Relaxed crystal structures

Ag2ThF6 (P-62m), relaxed in r2SCAN:
{"group": "P-62m", "cell": {"a": 6.209, "c": 3.845}, "sites": [["Ag", "2c", "1/3", "2/3", 0], ["Th", "1b", 0, 0, 0.5], ["F", "3f", 0.241, 0, 0], ["F", "3g", 0.6335, 0, 0.5]]}

LiThTeF3 (P-6m2), relaxed in r2SCAN:
{"group": "P-6m2", "cell": {"a": 5.638, "c": 3.935}, "sites": [["Li", "1a", 0, 0, 0], ["Th", "1d", "1/3", "2/3", 0.5], ["Te", "1f", "2/3", "1/3", 0.5], ["F", "3j", 0.1839, 0.8161, 0]]}

Au2ThF6 (P-62m), relaxed in r2SCAN:
{"group": "P-62m", "cell": {"a": 6.292, "c": 3.875}, "sites": [["Au", "2d", "1/3", "2/3", 0.5], ["Th", "1a", 0, 0, 0], ["F", "3f", 0.6405, 0, 0], ["F", "3g", 0.2378, 0, 0.5]]}

AuF (Cmcm), relaxed in r2SCAN:
{"group": "Cmcm", "cell": {"a": 2.912, "b": 5.28, "c": 7.93}, "sites": [["Au", "4a", 0, 0, 0], ["F", "4c", 0, 0.1246, 0.25]]}

RbAgThF6 (P-6), relaxed in r2SCAN:
{"group": "P-6", "cell": {"a": 6.701, "c": 3.79}, "sites": [["Rb", "1d", "1/3", "2/3", 0.5], ["Ag", "1e", "2/3", "1/3", 0], ["Th", "1a", 0, 0, 0], ["F", "3j", 0.6475, -0.0191, 0], ["F", "3k", 0.2386, 0.0252, 0.5]]}

NaThTeF3 (P3m1), relaxed in r2SCAN:
{"group": "P3m1", "cell": {"a": 4.185, "c": 7.446}, "sites": [["Te", "1a", 0, 0, 0], ["Th", "1b", "1/3", "2/3", 0.2963], ["F", "1c", "2/3", "1/3", 0.3513], ["F", "1a", 0, 0, 0.4167], ["F", "1b", "1/3", "2/3", 0.5941], ["Na", "1c", "2/3", "1/3", 0.7123]]}

AgThTeF3 (R3m), relaxed in r2SCAN:
{"group": "R3m", "cell": {"a": 4.205, "c": 27.42}, "sites": [["Te", "3a", 0, 0, 0], ["Th", "3a", 0, 0, 0.7479], ["F", "3a", 0, 0, 0.4235], ["F", "3a", 0, 0, 0.1081], ["F", "3a", 0, 0, 0.8281], ["Ag", "3a", 0, 0, 0.9068]]}

RbThTeF3 (P3m1), relaxed in r2SCAN:
{"group": "P3m1", "cell": {"a": 4.237, "c": 8.394}, "sites": [["Te", "1a", 0, 0, 0], ["Th", "1b", "1/3", "2/3", 0.2599], ["F", "1c", "2/3", "1/3", 0.3012], ["F", "1a", 0, 0, 0.3697], ["F", "1b", "1/3", "2/3", 0.5248], ["Rb", "1c", "2/3", "1/3", 0.6803]]}
